Relaxed structures from a DFT study of one Ar atom in amorphous SiBCN with 8% H (modelled as Si28B24N54C8H10)

They can include metastable forms, forms that only their symmetry keeps from distorting, and reference structures, such as a clean host or a free molecule. Many lattices were held, and may come from another functional. Learned potentials proposed many of the starting structures, and made any amorphous part.

A cell of the film with one added Ar (1 Ar, 24 B, 8 C, 10 H, 54 N and 28 Si atoms), relaxed in r2SCAN+rVV10:
125
Lattice="10.9703 0.2068 0.0665 0.2069 11.0566 -0.1775 0.0675 -0.1808 11.4606" pbc="T T T"
Si 3.731 2.148 0.032
B 9.984 6.789 -0.019
H 2.224 0.418 0.103
B 4.801 7.316 0.111
Si 7.466 7.036 0.251
H 7.695 10.572 0.478
N 8.959 4.266 0.578
N 1.97 6.045 0.64
N 6.873 2.06 0.843
Si 3.355 5.007 0.844
N 4.832 5.981 0.887
B 10.231 4.79 1.122
N 10.466 6.235 1.261
Si 7.917 3.249 1.387
N 0.102 3.503 1.536
B 6.075 5.573 1.646
B 0.88 6.051 1.625
N 4.129 2.103 1.707
Ar 0.896 9.425 1.884
B 1.41 3.313 2.034
C 7.243 6.526 1.975
Si 5.737 2.325 2.091
N 6.358 4.069 2.168
N 2.771 4.207 2.28
N 8.898 2.529 2.626
H 1.517 1.239 2.731
N 1.861 2.185 2.676
B 10.099 3.373 2.703
B 3.255 2.725 2.827
H 4.31 9.848 2.797
N 1.188 5.816 3.061
H 6.657 4.321 3.153
B 2.586 5.391 3.233
N 4.484 10.683 3.358
C 6.212 1.436 3.641
B 5.933 11.002 3.579
N 10.204 4.317 3.741
Si 7.236 6.722 3.828
Si 8.062 1.722 3.942
B 0.506 4.874 3.95
N 5.537 7.369 4.039
N 3.74 2.979 4.246
N 3.53 5.653 4.316
N 6.634 10.025 4.387
N 8.63 0.184 4.485
N 7.324 5.084 4.5
B 4.715 6.364 4.733
B 3.973 10.592 4.73
Si 8.889 4.401 4.819
Si 4.936 2.029 4.947
H 9.523 0.29 4.968
Si 5.512 8.793 4.983
B 7.912 10.389 5.032
N 1.293 4.332 5.086
N 8.281 2.824 5.252
Si 3.005 4.194 5.272
N 8.172 7.327 5.3
N 3.777 9.28 5.306
H 8.419 8.307 5.409
N 4.021 0.715 5.744
N 9.844 5.378 5.924
Si 6.454 4.754 5.999
N 5.299 6.026 6.068
C 5.826 3.003 6.202
B 7.289 2.451 6.296
Si 0.198 4.253 6.399
N 8.241 9.952 6.379
H 9.099 10.37 6.736
Si 8.793 6.41 6.761
C 5.739 8.591 6.792
N 10.418 3.004 7.004
N 3.313 4.096 7.002
B 3.661 0.703 7.125
B 5.635 7.059 7.067
Si 3.921 9.084 7.051
C 7.682 4.941 7.428
N 7.861 1.937 7.492
Si 4.677 3.162 7.645
Si 7.027 9.614 7.591
H 0.602 0.986 7.741
Si 8.844 3.345 7.731
N 3.295 10.634 7.704
C 0.945 4.707 8.038
N 4.044 1.641 8.142
B 2.504 4.765 8.063
N 9.642 7.135 8.143
N 3.423 7.913 8.221
N 6.314 0.127 8.316
N 5.54 6.542 8.44
Si 0.152 2.933 8.533
B 7.223 1.251 8.561
B 4.122 6.643 8.631
N 0.899 1.337 8.66
Si 6.567 5.244 8.935
Si 10.981 6.302 8.964
N 7.547 8.869 9.074
Si 4.831 0.374 9.175
C 5.423 3.791 9.225
Si 2.016 0.224 9.348
N 9.54 3.422 9.3
C 3.255 5.473 9.305
Si 9.085 8.258 9.444
N 10.391 9.421 9.456
B 0.774 8.78 9.608
H 10.176 10.408 9.566
N 1.001 7.324 9.709
Si 3.475 8.841 9.73
N 1.915 9.673 9.751
N 4.858 9.862 9.786
N 7.294 1.804 9.898
B 6.037 2.525 9.898
B 4.092 4.286 9.905
Si 8.987 4.584 10.418
N 7.509 5.497 10.353
N 10.334 5.637 10.383
Si 6.394 9.268 10.39
Si 2.308 6.544 10.536
N 5.185 1.466 10.562
N 2.565 0.928 10.861
N 3.618 7.649 10.955
B 6.718 0.997 11.13
N 3.555 3.625 11.092
N 9.039 7.626 11.142
N 7.047 10.594 11.245
N 6.124 7.807 11.281

A cell of the film with one added Ar (1 Ar, 24 B, 8 C, 10 H, 54 N and 28 Si atoms), relaxed in r2SCAN+rVV10:
125
Lattice="10.9703 0.2068 0.0665 0.2069 11.0566 -0.1775 0.0675 -0.1808 11.4606" pbc="T T T"
Si 3.728 2.162 0.02
B 9.982 6.802 -0.032
H 2.22 0.433 0.097
B 4.798 7.329 0.101
Si 7.464 7.049 0.24
H 7.694 10.59 0.466
N 8.956 4.28 0.566
N 1.967 6.059 0.628
N 6.867 2.077 0.828
Si 3.352 5.021 0.832
N 4.829 5.995 0.875
B 10.228 4.803 1.11
N 10.463 6.248 1.249
Si 7.913 3.263 1.374
N 0.098 3.516 1.524
B 6.072 5.586 1.635
B 0.877 6.064 1.613
N 4.125 2.117 1.696
Ar 0.778 9.46 1.762
B 1.407 3.327 2.022
C 7.241 6.54 1.964
Si 5.733 2.34 2.079
N 6.355 4.083 2.157
N 2.768 4.221 2.268
N 8.894 2.542 2.612
H 1.514 1.254 2.72
N 1.858 2.2 2.665
B 10.095 3.386 2.69
B 3.252 2.74 2.815
H 4.306 9.859 2.79
N 1.185 5.83 3.049
H 6.655 4.335 3.141
B 2.583 5.406 3.221
N 4.48 10.695 3.35
C 6.209 1.45 3.628
B 5.931 11.016 3.568
N 10.201 4.33 3.729
Si 7.234 6.737 3.815
Si 8.059 1.737 3.93
B 0.503 4.887 3.938
N 5.534 7.385 4.027
N 3.738 2.996 4.233
N 3.527 5.669 4.303
N 6.632 10.041 4.378
N 8.628 0.2 4.475
N 7.322 5.099 4.487
B 4.713 6.38 4.721
B 3.972 10.607 4.722
Si 8.886 4.415 4.807
Si 4.933 2.046 4.934
H 9.518 0.31 4.962
Si 5.511 8.807 4.973
B 7.911 10.404 5.022
N 1.29 4.346 5.074
N 8.279 2.838 5.24
Si 3.002 4.211 5.258
N 8.171 7.341 5.287
N 3.779 9.297 5.302
H 8.417 8.321 5.397
N 4.018 0.733 5.732
N 9.842 5.391 5.911
Si 6.452 4.769 5.986
N 5.296 6.04 6.055
C 5.824 3.019 6.189
B 7.285 2.466 6.283
Si 0.195 4.266 6.387
N 8.241 9.966 6.369
Si 8.791 6.424 6.748
H 9.099 10.382 6.726
C 5.742 8.602 6.782
N 10.415 3.016 6.992
N 3.311 4.116 6.988
Si 3.929 9.097 7.045
B 3.663 0.726 7.114
B 5.635 7.071 7.055
C 7.68 4.954 7.415
N 7.856 1.949 7.478
Si 4.675 3.183 7.631
Si 7.026 9.629 7.58
H 0.599 0.997 7.73
Si 8.841 3.357 7.719
N 3.317 10.652 7.707
C 0.942 4.72 8.025
N 4.039 1.666 8.128
B 2.502 4.781 8.05
N 9.639 7.149 8.131
N 3.423 7.927 8.211
N 6.304 0.14 8.298
N 5.538 6.554 8.428
B 7.214 1.263 8.546
Si 0.149 2.946 8.521
N 0.897 1.349 8.648
B 4.121 6.656 8.62
Si 6.566 5.257 8.924
Si 10.978 6.316 8.951
N 7.545 8.886 9.065
Si 4.817 0.383 9.155
C 5.42 3.806 9.214
Si 2.013 0.24 9.344
N 9.537 3.434 9.288
C 3.252 5.487 9.293
Si 9.083 8.273 9.432
N 10.389 9.435 9.443
B 0.772 8.794 9.593
H 10.173 10.422 9.552
N 0.999 7.337 9.696
Si 3.474 8.853 9.721
N 1.914 9.686 9.737
N 4.856 9.874 9.78
N 7.287 1.815 9.883
B 6.031 2.536 9.883
B 4.089 4.3 9.893
N 7.507 5.511 10.341
Si 8.985 4.597 10.406
N 10.332 5.65 10.37
Si 6.391 9.282 10.382
N 5.178 1.476 10.547
Si 2.305 6.557 10.524
N 2.559 0.944 10.854
N 3.615 7.662 10.945
B 6.71 1.01 11.116
N 3.553 3.639 11.079
N 9.037 7.64 11.13
N 7.042 10.609 11.236
N 6.121 7.819 11.27

A cell of the film with one added Ar (1 Ar, 24 B, 8 C, 10 H, 54 N and 28 Si atoms), relaxed in r2SCAN+rVV10:
125
Lattice="10.9703 0.2068 0.0665 0.2069 11.0566 -0.1775 0.0675 -0.1808 11.4606" pbc="T T T"
Si 3.782 2.127 0.033
B 10.037 6.773 -0.019
H 2.256 0.408 0.12
B 4.853 7.305 0.12
Si 7.52 7.02 0.254
H 7.739 10.558 0.494
N 9.012 4.253 0.579
N 2.022 6.027 0.644
N 6.918 2.055 0.834
Si 3.412 4.997 0.847
N 4.885 5.97 0.892
B 10.282 4.778 1.123
N 10.518 6.222 1.264
Si 7.97 3.233 1.384
N 0.155 3.49 1.533
B 6.128 5.561 1.648
B 0.932 6.035 1.629
N 4.174 2.06 1.721
Ar 0.617 9.504 1.766
B 1.461 3.305 2.034
C 7.302 6.506 1.977
Si 5.792 2.32 2.09
N 6.404 4.057 2.167
N 2.826 4.19 2.279
N 8.952 2.51 2.62
N 1.905 2.179 2.687
B 10.151 3.356 2.7
H 1.517 1.252 2.767
B 3.303 2.728 2.835
H 3.892 0.248 2.873
N 1.24 5.795 3.065
H 6.702 4.304 3.154
B 2.638 5.377 3.239
N 4.558 10.682 3.358
C 6.268 1.429 3.629
B 5.97 10.989 3.567
N 10.257 4.295 3.742
Si 7.291 6.698 3.829
Si 8.111 1.703 3.934
B 0.558 4.852 3.954
N 5.595 7.335 4.042
N 3.799 2.969 4.244
N 3.579 5.636 4.321
N 6.649 10.028 4.416
N 8.661 0.16 4.484
N 7.378 5.059 4.5
B 4.772 6.337 4.737
B 4.02 10.594 4.749
Si 8.942 4.375 4.821
Si 4.988 2.005 4.947
H 9.555 0.257 4.965
Si 5.559 8.764 4.971
B 7.935 10.379 5.043
N 1.345 4.309 5.09
N 8.335 2.798 5.25
Si 3.057 4.178 5.276
N 8.23 7.303 5.299
N 3.846 9.289 5.319
H 8.461 8.287 5.413
N 4.016 0.727 5.757
N 9.897 5.352 5.925
Si 6.509 4.727 6
N 5.351 5.995 6.072
C 5.878 2.978 6.205
B 7.342 2.426 6.294
Si 0.25 4.229 6.403
N 8.287 9.926 6.38
H 9.16 10.319 6.728
Si 8.846 6.387 6.76
C 5.796 8.559 6.787
N 10.47 2.979 7.01
N 3.366 4.081 7.005
B 3.689 0.708 7.145
B 5.689 7.031 7.068
Si 3.994 9.069 7.064
C 7.735 4.917 7.43
N 7.912 1.911 7.491
Si 4.73 3.149 7.647
Si 7.075 9.591 7.59
Si 8.895 3.319 7.735
N 3.369 10.622 7.734
H 0.637 0.954 7.759
C 0.996 4.684 8.041
B 2.556 4.745 8.067
N 9.693 7.114 8.143
N 4.084 1.64 8.155
N 3.479 7.898 8.226
N 6.349 0.106 8.303
N 5.592 6.519 8.443
Si 0.202 2.911 8.539
B 7.264 1.225 8.555
B 4.175 6.624 8.636
N 0.944 1.311 8.672
Si 6.621 5.223 8.938
Si 11.033 6.282 8.965
N 7.597 8.854 9.076
Si 4.867 0.348 9.169
C 5.476 3.772 9.23
N 9.59 3.4 9.305
C 3.307 5.452 9.31
Si 2.061 0.204 9.367
Si 9.136 8.24 9.442
N 10.444 9.4 9.454
B 0.825 8.759 9.609
H 10.227 10.386 9.571
N 1.055 7.303 9.708
Si 3.529 8.821 9.739
N 1.966 9.652 9.76
N 4.91 9.842 9.797
N 7.339 1.777 9.892
B 6.084 2.5 9.897
B 4.149 4.267 9.911
Si 9.04 4.568 10.419
N 7.563 5.48 10.354
N 10.388 5.618 10.385
Si 6.447 9.251 10.398
Si 2.361 6.525 10.539
N 5.23 1.441 10.561
N 2.606 0.913 10.877
N 3.671 7.628 10.957
B 6.768 0.977 11.128
N 3.62 3.607 11.105
N 9.092 7.609 11.141
N 7.105 10.578 11.248
N 6.179 7.789 11.284

A cell of the film with one added Ar (1 Ar, 24 B, 8 C, 10 H, 54 N and 28 Si atoms), relaxed in r2SCAN+rVV10:
125
Lattice="10.9703 0.2068 0.0665 0.2069 11.0566 -0.1775 0.0675 -0.1808 11.4606" pbc="T T T"
Si 3.69 2.141 0.034
B 9.944 6.781 -0.018
H 2.18 0.413 0.107
B 4.761 7.309 0.114
Si 7.427 7.029 0.253
H 7.646 10.565 0.491
N 8.919 4.259 0.58
N 1.93 6.039 0.643
N 6.832 2.054 0.845
Si 3.315 5.001 0.847
N 4.792 5.975 0.89
B 10.191 4.782 1.125
N 10.426 6.228 1.263
Si 7.877 3.242 1.389
N 11.032 3.702 1.605
B 6.035 5.566 1.649
B 0.84 6.044 1.628
N 4.088 2.096 1.71
Ar 0.544 9.446 1.768
B 1.37 3.307 2.036
C 7.204 6.52 1.978
Si 5.696 2.318 2.094
N 6.319 4.062 2.17
N 2.731 4.2 2.282
N 8.857 2.52 2.627
H 1.477 1.232 2.733
N 1.821 2.178 2.679
B 10.058 3.365 2.705
B 3.215 2.719 2.83
H 4.266 9.841 2.801
N 1.147 5.809 3.064
H 6.618 4.314 3.155
B 2.545 5.384 3.236
N 4.439 10.676 3.361
C 6.171 1.428 3.643
B 5.89 10.995 3.58
N 10.163 4.309 3.743
Si 7.196 6.714 3.831
Si 8.022 1.712 3.943
B 0.465 4.866 3.953
N 5.496 7.361 4.041
N 3.701 2.973 4.248
N 3.489 5.646 4.319
N 6.591 10.017 4.388
N 8.589 0.17 4.475
N 7.284 5.076 4.502
B 4.675 6.356 4.736
B 3.932 10.586 4.734
Si 8.849 4.391 4.822
H 9.489 0.265 4.947
Si 4.896 2.022 4.949
Si 5.471 8.785 4.986
B 7.87 10.38 5.029
N 1.252 4.324 5.088
N 8.241 2.813 5.253
Si 2.965 4.187 5.274
N 8.133 7.32 5.303
N 3.739 9.274 5.312
H 8.379 8.299 5.413
N 3.98 0.709 5.746
N 9.804 5.369 5.926
Si 6.414 4.746 6.002
N 5.259 6.018 6.07
C 5.786 2.995 6.205
B 7.249 2.443 6.298
Si 0.158 4.245 6.402
N 8.2 9.948 6.378
H 9.057 10.37 6.733
Si 8.753 6.402 6.763
C 5.701 8.582 6.795
N 10.378 2.996 7.007
N 3.274 4.09 7.004
B 3.621 0.698 7.128
B 5.596 7.05 7.069
Si 3.885 9.076 7.056
C 7.642 4.933 7.43
N 7.821 1.929 7.494
Si 4.637 3.156 7.647
Si 6.988 9.608 7.592
H 0.561 0.977 7.743
Si 8.804 3.337 7.734
N 3.261 10.627 7.71
C 0.905 4.699 8.04
N 4.003 1.637 8.144
B 2.465 4.758 8.066
N 9.602 7.127 8.145
N 3.384 7.906 8.224
N 6.272 0.12 8.316
N 5.501 6.534 8.443
Si 0.112 2.925 8.535
B 7.181 1.243 8.562
B 4.083 6.635 8.634
N 0.858 1.327 8.662
Si 6.528 5.236 8.938
Si 10.942 6.295 8.966
N 7.508 8.864 9.076
Si 4.789 0.366 9.176
C 5.383 3.784 9.228
N 9.5 3.413 9.303
C 3.215 5.466 9.307
Si 1.976 0.217 9.352
Si 9.046 8.251 9.445
N 10.352 9.413 9.457
B 0.735 8.773 9.607
H 10.136 10.4 9.566
N 0.961 7.316 9.711
Si 3.436 8.833 9.734
N 1.876 9.665 9.753
N 4.818 9.855 9.789
N 7.252 1.795 9.9
B 5.996 2.516 9.9
B 4.052 4.279 9.908
Si 8.948 4.576 10.421
N 7.469 5.49 10.355
N 10.295 5.629 10.385
Si 6.355 9.261 10.393
Si 2.268 6.537 10.539
N 5.143 1.458 10.563
N 2.523 0.922 10.864
N 3.579 7.642 10.958
B 6.678 0.989 11.133
N 3.516 3.619 11.095
N 9 7.619 11.144
N 7.006 10.587 11.249
N 6.085 7.799 11.283

A cell of the film (24 B, 8 C, 10 H, 54 N and 28 Si atoms), relaxed in r2SCAN+rVV10:
124
Lattice="10.9703 0.2068 0.0665 0.2069 11.0566 -0.1775 0.0675 -0.1808 11.4606" pbc="T T T"
Si 3.738 2.143 0.034
B 9.991 6.781 -0.019
H 2.235 0.412 0.11
B 4.809 7.309 0.114
Si 7.474 7.029 0.253
H 7.706 10.571 0.479
N 8.966 4.259 0.579
N 1.977 6.04 0.642
N 6.876 2.058 0.841
Si 3.362 5.001 0.845
N 4.839 5.975 0.889
B 10.237 4.783 1.124
N 10.472 6.228 1.262
Si 7.922 3.244 1.388
N 0.108 3.496 1.538
B 6.082 5.567 1.649
B 0.886 6.044 1.627
N 4.135 2.098 1.71
B 1.416 3.309 2.037
C 7.251 6.52 1.977
Si 5.743 2.32 2.093
N 6.364 4.064 2.171
N 2.777 4.202 2.281
N 8.902 2.524 2.627
H 1.521 1.237 2.741
N 1.868 2.182 2.681
B 10.104 3.367 2.704
B 3.262 2.722 2.83
H 4.321 9.839 2.808
N 1.194 5.81 3.062
H 6.664 4.316 3.156
B 2.593 5.387 3.234
N 4.492 10.677 3.365
C 6.219 1.432 3.643
B 5.942 10.998 3.584
N 10.211 4.31 3.743
Si 7.244 6.717 3.829
Si 8.068 1.718 3.945
B 0.513 4.868 3.952
N 5.545 7.367 4.041
N 3.748 2.978 4.247
N 3.537 5.651 4.316
N 6.643 10.022 4.394
N 8.637 0.183 4.492
N 7.331 5.079 4.501
B 4.723 6.361 4.734
B 3.983 10.589 4.738
Si 8.896 4.396 4.821
Si 4.943 2.027 4.949
H 9.527 0.294 4.979
Si 5.523 8.788 4.988
B 7.921 10.386 5.038
N 1.3 4.327 5.088
N 8.288 2.82 5.255
Si 3.013 4.192 5.272
N 8.18 7.322 5.302
N 3.791 9.279 5.318
H 8.429 8.301 5.41
N 4.027 0.715 5.747
N 9.852 5.371 5.926
Si 6.462 4.749 6
N 5.307 6.021 6.068
C 5.833 3 6.203
B 7.295 2.447 6.297
Si 0.205 4.246 6.4
N 8.252 9.946 6.384
H 9.109 10.363 6.742
Si 8.801 6.404 6.762
C 5.753 8.582 6.796
N 10.426 2.996 7.006
N 3.322 4.098 7.002
B 3.672 0.707 7.129
B 5.645 7.051 7.069
Si 3.94 9.078 7.06
C 7.689 4.934 7.429
N 7.865 1.929 7.492
Si 4.685 3.164 7.645
Si 7.037 9.61 7.595
H 0.612 0.978 7.744
Si 8.851 3.336 7.732
N 3.328 10.633 7.722
C 0.952 4.7 8.039
N 4.048 1.648 8.143
B 2.512 4.762 8.064
N 9.648 7.128 8.145
N 3.434 7.909 8.226
N 6.312 0.121 8.31
N 5.548 6.534 8.442
Si 0.159 2.926 8.534
B 7.223 1.243 8.559
B 4.131 6.637 8.634
N 0.908 1.329 8.662
Si 6.576 5.236 8.937
Si 10.988 6.296 8.964
N 7.555 8.868 9.079
Si 4.826 0.364 9.17
C 5.43 3.786 9.228
N 9.547 3.413 9.302
C 3.263 5.467 9.306
Si 2.023 0.22 9.359
Si 9.093 8.252 9.445
N 10.4 9.414 9.454
B 0.782 8.773 9.607
H 10.184 10.401 9.564
N 1.01 7.317 9.708
Si 3.485 8.834 9.736
N 1.924 9.666 9.754
N 4.865 9.855 9.796
N 7.297 1.795 9.896
B 6.041 2.516 9.897
B 4.099 4.28 9.907
Si 8.995 4.577 10.419
N 7.517 5.491 10.355
N 10.342 5.629 10.383
Si 6.401 9.263 10.396
Si 2.315 6.537 10.538
N 5.188 1.457 10.561
N 2.569 0.925 10.869
N 3.625 7.642 10.959
B 6.719 0.991 11.13
N 3.562 3.619 11.093
N 9.047 7.619 11.142
N 6.132 7.799 11.283
N 7.051 10.59 11.252
